Relaxed structures from a DFT study of the Σ5 (310)[001] symmetric tilt grain boundary in bcc Nb

They can include metastable forms and reference structures, such as a clean host or a free molecule. Learned potentials proposed many of the starting structures, and made any amorphous part.

One form of the boundary (Nb26), relaxed in r2SCAN:
{"group": "P2_1/c", "cell": {"a": 3.303, "b": 27.579, "c": 5.478, "beta": 107.55}, "sites": [["Nb", "2a", 0, 0, 0], ["Nb", "4e", 0.0994, 0.6134, 0.7077], ["Nb", "4e", 0.1213, 0.7313, 0.8924], ["Nb", "4e", 0.1996, 0.1525, 0.4002], ["Nb", "4e", 0.3018, 0.0378, 0.6006], ["Nb", "4e", 0.4025, 0.5759, 0.3007], ["Nb", "4e", 0.4854, 0.1858, 0.9997]]}

One form of the boundary (Nb24), relaxed in r2SCAN:
{"group": "P2_1/c", "cell": {"a": 3.303, "b": 25.489, "c": 5.478, "beta": 107.55}, "sites": [["Nb", "4e", 0.0537, 0.6446, 0.5996], ["Nb", "4e", 0.1522, 0.5207, 0.7998], ["Nb", "4e", 0.2461, 0.1021, 0.5068], ["Nb", "4e", 0.2659, 0.2297, 0.6935], ["Nb", "4e", 0.3414, 0.6806, 0.1988], ["Nb", "4e", 0.4506, 0.5616, 0.4]]}

One form of the boundary (Nb28), relaxed in r2SCAN:
{"group": "P2_1/c", "cell": {"a": 3.303, "b": 29.671, "c": 5.478, "beta": 107.55}, "sites": [["Nb", "4e", 0.05, 0.0527, 0.1002], ["Nb", "4e", 0.1367, 0.6904, 0.7997], ["Nb", "4e", 0.1507, 0.1593, 0.3], ["Nb", "4e", 0.247, 0.5882, 0.9984], ["Nb", "4e", 0.3496, 0.0173, 0.699], ["Nb", "4e", 0.4494, 0.123, 0.9077], ["Nb", "4e", 0.4706, 0.2326, 0.0933]]}

One form of the boundary (Nb122), relaxed in r2SCAN:
122
Lattice="8.2586 5.2232 0 -8.2586 5.2232 0 0 0 25.8553" pbc="T T T"
Nb -7.441 5.223 0.409
Nb -4.129 5.223 0.409
Nb -0.818 5.223 0.409
Nb 2.491 5.223 0.408
Nb 5.767 5.223 0.41
Nb -0.836 2.104 1.462
Nb 2.482 2.07 1.453
Nb -2.482 7.293 1.454
Nb 0.835 7.327 1.461
Nb 4.129 7.336 1.484
Nb -5.784 4.217 2.481
Nb -2.475 4.217 2.481
Nb 0.838 4.217 2.489
Nb 4.13 4.227 2.493
Nb -0.838 9.44 2.49
Nb 0.866 1.062 3.56
Nb -4.129 6.285 3.56
Nb -0.866 6.284 3.56
Nb 2.448 6.32 3.59
Nb 5.81 6.321 3.591
Nb -0.757 3.144 4.504
Nb 2.476 3.231 4.476
Nb 0.758 8.368 4.504
Nb -2.475 8.454 4.477
Nb -4.13 3.136 4.562
Nb -5.706 5.128 5.703
Nb -2.55 5.127 5.704
Nb 0.67 5.205 5.66
Nb 7.59 5.207 5.66
Nb 4.128 5.411 5.703
Nb -4.125 7.726 6.543
Nb 1.375 2.291 6.765
Nb -1.367 7.515 6.762
Nb -1.367 2.292 6.983
Nb 1.375 7.514 6.981
Nb 4.133 7.726 7.202
Nb 2.552 5.128 8.043
Nb 5.709 5.127 8.042
Nb -4.131 5.411 8.043
Nb -7.588 5.205 8.086
Nb -0.668 5.207 8.085
Nb 0.758 3.145 9.242
Nb 4.128 3.136 9.184
Nb -0.757 8.367 9.242
Nb -2.475 3.231 9.269
Nb 2.476 8.454 9.27
Nb -0.866 1.061 10.185
Nb -5.811 6.32 10.156
Nb -2.448 6.321 10.154
Nb 0.866 6.285 10.185
Nb 4.13 6.285 10.186
Nb -4.129 4.227 11.253
Nb -0.838 4.217 11.256
Nb 2.474 4.217 11.265
Nb 5.784 4.217 11.265
Nb 0.838 9.44 11.257
Nb -2.482 2.07 12.292
Nb 0.835 2.103 12.284
Nb -4.129 7.336 12.262
Nb -0.836 7.327 12.284
Nb 2.482 7.293 12.293
Nb -5.767 5.223 13.337
Nb -2.491 5.223 13.336
Nb 0.818 5.223 13.336
Nb 4.129 5.223 13.337
Nb 7.441 5.223 13.337
Nb -4.129 3.11 14.412
Nb -0.835 3.12 14.389
Nb 2.482 3.153 14.381
Nb 0.836 8.343 14.389
Nb -2.482 8.376 14.381
Nb 0.838 1.006 15.417
Nb -4.13 6.219 15.421
Nb -0.838 6.23 15.416
Nb 2.475 6.23 15.408
Nb 5.784 6.23 15.408
Nb -5.81 4.126 16.519
Nb -2.448 4.126 16.517
Nb 0.866 4.162 16.488
Nb 4.129 4.161 16.488
Nb -0.866 9.385 16.488
Nb 2.475 1.992 17.404
Nb -0.758 2.078 17.431
Nb -2.476 7.216 17.403
Nb 0.757 7.303 17.432
Nb 4.13 7.311 17.49
Nb -4.128 5.035 18.63
Nb -7.59 5.24 18.588
Nb -0.67 5.241 18.587
Nb 2.55 5.319 18.631
Nb 5.706 5.318 18.63
Nb 4.125 2.72 19.471
Nb 1.367 2.931 19.69
Nb -1.375 8.155 19.693
Nb -1.375 2.932 19.908
Nb 1.367 8.155 19.911
Nb -4.133 2.72 20.13
Nb 4.131 5.035 20.971
Nb 0.668 5.24 21.013
Nb 7.588 5.241 21.014
Nb -5.709 5.319 20.97
Nb -2.552 5.318 20.971
Nb -4.128 7.311 22.111
Nb -2.476 1.992 22.198
Nb 0.757 2.079 22.169
Nb 2.475 7.215 22.196
Nb -0.758 7.302 22.17
Nb 2.448 4.126 23.082
Nb 5.811 4.126 23.084
Nb -4.13 4.161 23.113
Nb -0.866 4.162 23.113
Nb 0.866 9.385 23.113
Nb -0.838 1.006 24.185
Nb -5.784 6.23 24.192
Nb -2.474 6.23 24.193
Nb 0.838 6.23 24.183
Nb 4.129 6.219 24.18
Nb 0.836 3.12 25.211
Nb 4.129 3.11 25.189
Nb -2.482 3.153 25.22
Nb -0.835 8.343 25.212
Nb 2.482 8.376 25.22

The boundary's supercell (Nb140), relaxed in r2SCAN:
140
Lattice="8.2586 5.2232 0 -8.2586 5.2232 0 0 0 29.6708" pbc="T T T"
Nb -7.839 4.964 0.164
Nb -4.538 4.962 0.164
Nb -1.24 4.966 0.175
Nb 2.064 4.969 0.185
Nb 5.372 4.966 0.176
Nb -0.922 1.79 1.431
Nb 2.378 1.792 1.431
Nb -2.603 7.027 1.43
Nb 0.689 7.032 1.428
Nb 4.015 7.02 1.428
Nb -6.732 4.415 2.458
Nb -3.438 4.416 2.459
Nb -0.119 4.41 2.459
Nb 3.211 4.397 2.457
Nb 6.507 4.403 2.455
Nb -2.069 2.352 3.705
Nb 1.239 2.352 3.709
Nb -3.714 7.57 3.722
Nb -0.414 7.571 3.723
Nb 2.885 7.571 3.71
Nb -0.376 0.254 4.634
Nb -5.334 5.473 4.635
Nb -2.026 5.471 4.634
Nb 1.282 5.472 4.63
Nb 4.584 5.475 4.632
Nb -3.67 3.416 5.707
Nb -0.366 3.418 5.707
Nb 2.936 3.418 5.713
Nb -2.019 8.641 5.718
Nb 1.286 8.64 5.713
Nb -2.048 1.298 6.741
Nb 1.255 1.297 6.742
Nb -3.698 6.517 6.747
Nb -0.395 6.518 6.746
Nb 2.908 6.519 6.742
Nb -5.351 4.426 7.795
Nb -2.048 4.427 7.796
Nb 1.255 4.428 7.795
Nb 4.558 4.427 7.797
Nb -0.396 9.651 7.796
Nb -0.411 2.339 8.845
Nb 2.892 2.337 8.848
Nb 1.241 7.561 8.849
Nb 4.544 7.561 8.847
Nb -2.063 7.56 8.851
Nb -7.031 5.486 9.873
Nb -3.727 5.484 9.877
Nb -0.424 5.485 9.876
Nb 2.879 5.486 9.872
Nb 6.183 5.487 9.872
Nb -2.089 3.397 10.927
Nb 1.214 3.398 10.926
Nb 4.517 3.396 10.927
Nb -0.438 8.619 10.926
Nb 2.866 8.619 10.926
Nb -0.438 1.307 11.976
Nb -5.393 6.528 11.98
Nb -2.089 6.527 11.983
Nb 1.213 6.529 11.98
Nb 4.516 6.53 11.977
Nb -3.767 4.409 13.016
Nb -0.466 4.41 13.016
Nb 2.838 4.41 13.009
Nb 6.142 4.41 13.005
Nb 1.187 9.632 13.007
Nb -2.108 2.357 14.09
Nb 1.199 2.354 14.087
Nb -3.758 7.574 14.089
Nb -0.46 7.576 14.091
Nb 2.844 7.579 14.091
Nb -5.372 5.48 15.011
Nb -2.064 5.478 15.021
Nb 1.24 5.481 15.011
Nb 4.538 5.484 15
Nb 7.839 5.482 14.999
Nb -4.015 3.427 16.264
Nb -0.689 3.414 16.263
Nb 2.603 3.419 16.266
Nb -2.378 8.655 16.266
Nb 0.922 8.657 16.266
Nb -6.507 6.043 17.29
Nb -3.211 6.05 17.292
Nb 0.119 6.037 17.294
Nb 3.438 6.031 17.295
Nb 6.732 6.031 17.293
Nb -2.885 2.875 18.546
Nb -1.239 8.095 18.545
Nb 2.069 8.095 18.54
Nb 0.414 2.876 18.558
Nb 3.714 2.877 18.557
Nb -4.584 4.971 19.467
Nb -1.282 4.974 19.465
Nb 2.026 4.975 19.469
Nb 5.334 4.973 19.47
Nb 0.376 10.192 19.47
Nb -1.286 1.807 20.548
Nb -2.936 7.028 20.548
Nb 0.366 7.028 20.542
Nb 3.67 7.03 20.543
Nb 2.019 1.806 20.554
Nb -2.908 3.927 21.578
Nb 0.395 3.928 21.581
Nb 3.698 3.929 21.582
Nb -1.255 9.15 21.577
Nb 2.048 9.149 21.577
Nb 0.396 0.796 22.631
Nb -4.558 6.019 22.632
Nb -1.255 6.018 22.63
Nb 2.048 6.02 22.631
Nb 5.351 6.02 22.631
Nb -4.544 2.885 23.682
Nb -1.241 2.886 23.684
Nb 2.063 2.886 23.687
Nb -2.892 8.109 23.684
Nb 0.411 8.107 23.681
Nb -6.183 4.959 24.707
Nb -2.879 4.961 24.708
Nb 0.424 4.961 24.711
Nb 3.727 4.962 24.713
Nb 7.031 4.961 24.708
Nb -2.866 1.827 25.761
Nb 0.438 1.827 25.761
Nb -1.214 7.049 25.761
Nb 2.089 7.049 25.763
Nb -4.517 7.05 25.762
Nb -4.516 3.916 26.813
Nb -1.213 3.918 26.815
Nb 2.089 3.919 26.819
Nb 5.393 3.918 26.815
Nb 0.438 9.139 26.812
Nb -1.187 0.814 27.843
Nb -6.142 6.036 27.841
Nb -2.838 6.036 27.845
Nb 0.466 6.036 27.852
Nb 3.767 6.037 27.851
Nb -2.844 2.867 28.926
Nb 0.46 2.871 28.926
Nb 3.758 2.872 28.924
Nb -1.199 8.092 28.922
Nb 2.108 8.089 28.926

The cleaved cell (Nb28), relaxed in r2SCAN:
28
Lattice="3.3034 0 0 1.6517 5.2232 0 0 0 42.6708" pbc="T T F"
Nb 1.271 2.477 7.365
Nb 2.922 0.418 8.161
Nb 2.924 3.453 9.203
Nb 1.273 1.354 10.236
Nb 4.576 4.474 11.325
Nb 2.926 2.352 12.365
Nb 1.267 0.26 13.39
Nb 1.254 3.39 14.432
Nb 2.905 1.276 15.489
Nb 2.869 4.37 16.526
Nb 1.224 2.315 17.601
Nb 2.915 0.223 18.522
Nb 2.606 3.389 19.779
Nb 1.77 0.777 20.799
Nb 3.713 2.826 22.062
Nb 2.012 4.932 22.98
Nb 1.995 1.777 24.059
Nb 3.67 3.901 25.087
Nb 0.359 0.771 26.139
Nb 2.017 2.868 27.195
Nb 3.669 4.973 28.24
Nb 3.666 1.844 29.277
Nb 2.017 3.949 30.31
Nb 2.021 0.848 31.352
Nb 3.675 2.947 32.436
Nb 2.025 5.044 33.467
Nb 2.027 2.007 34.514
Nb 3.679 4.073 35.306
